Relaxed structures: Cs2Ga2BrCl5

Biaxial strain was applied to Cs2Ga2BrCl5 in the (001) plane. Positive strain is tensile. Indices refer to the conventional cell of the ordered crystal (P1). The atoms and the rest of the lattice relaxed, so that the only stress is the imposed one.

Cs2Ga2BrCl5 (P1), -1% biaxial strain in the (001) plane, relaxed in PBEsol:
10
Lattice="-6.1227 0.0001 -0.1326 -0.0102 7.15 -0.0204 0.395 3.1559 -7.7213" pbc="T T T"
Cl -4.716 4.593 -6.682
Cs -4.376 8.292 -6.331
Cl -1.457 6.389 -5.962
Cl -1.262 2.869 -5.019
Ga -0.183 4.831 -4.981
Ga -5.526 5.468 -2.929
Cl -4.44 7.422 -2.858
Cl -4.294 3.886 -1.922
Cs -1.306 2.062 -1.541
Br -1.13 5.718 -1.146

Cs2Ga2BrCl5 (P1), +1% biaxial strain in the (001) plane, relaxed in PBEsol:
10
Lattice="-6.2478 -0.0003 0.0127 -0.0105 7.2944 0.0062 0.5977 3.1897 -7.6882" pbc="T T T"
Cl -4.689 4.649 -6.474
Cs -4.329 8.434 -6.124
Cl -1.325 6.466 -5.961
Cl -1.137 2.94 -5
Ga -0.06 4.909 -4.955
Ga -5.568 5.565 -2.75
Cl -4.489 7.528 -2.672
Cl -4.346 3.992 -1.71
Cs -1.267 2.104 -1.533
Br -1.091 5.833 -1.168

Cs2Ga2BrCl5 (P1), +2% biaxial strain in the (001) plane, relaxed in PBEsol:
10
Lattice="-6.3096 -0.0003 0.038 -0.0106 7.3666 0.0204 0.6343 3.2066 -7.6603" pbc="T T T"
Cl -4.724 4.681 -6.419
Cs -4.354 8.513 -6.066
Cl -1.308 6.502 -5.942
Cl -1.114 2.976 -4.979
Ga -0.04 4.949 -4.934
Ga -5.616 5.612 -2.703
Cl -4.539 7.579 -2.625
Cl -4.389 4.045 -1.658
Cs -1.258 2.121 -1.522
Br -1.088 5.886 -1.161

Cs2Ga2BrCl5 (P1), +2% biaxial strain in the (001) plane, other dimensions held, relaxed in PBEsol:
10
Lattice="-6.3096 -0.0003 -0.0049 -0.0106 7.3666 0.0005 0.5818 3.2274 -7.7154" pbc="T T T"
Cl -4.766 4.693 -6.511
Cs -4.404 8.521 -6.172
Cl -1.343 6.511 -5.982
Cl -1.145 2.987 -5.006
Ga -0.072 4.959 -4.972
Ga -5.638 5.623 -2.785
Cl -4.563 7.59 -2.717
Cl -4.404 4.059 -1.74
Cs -1.261 2.13 -1.534
Br -1.097 5.895 -1.182
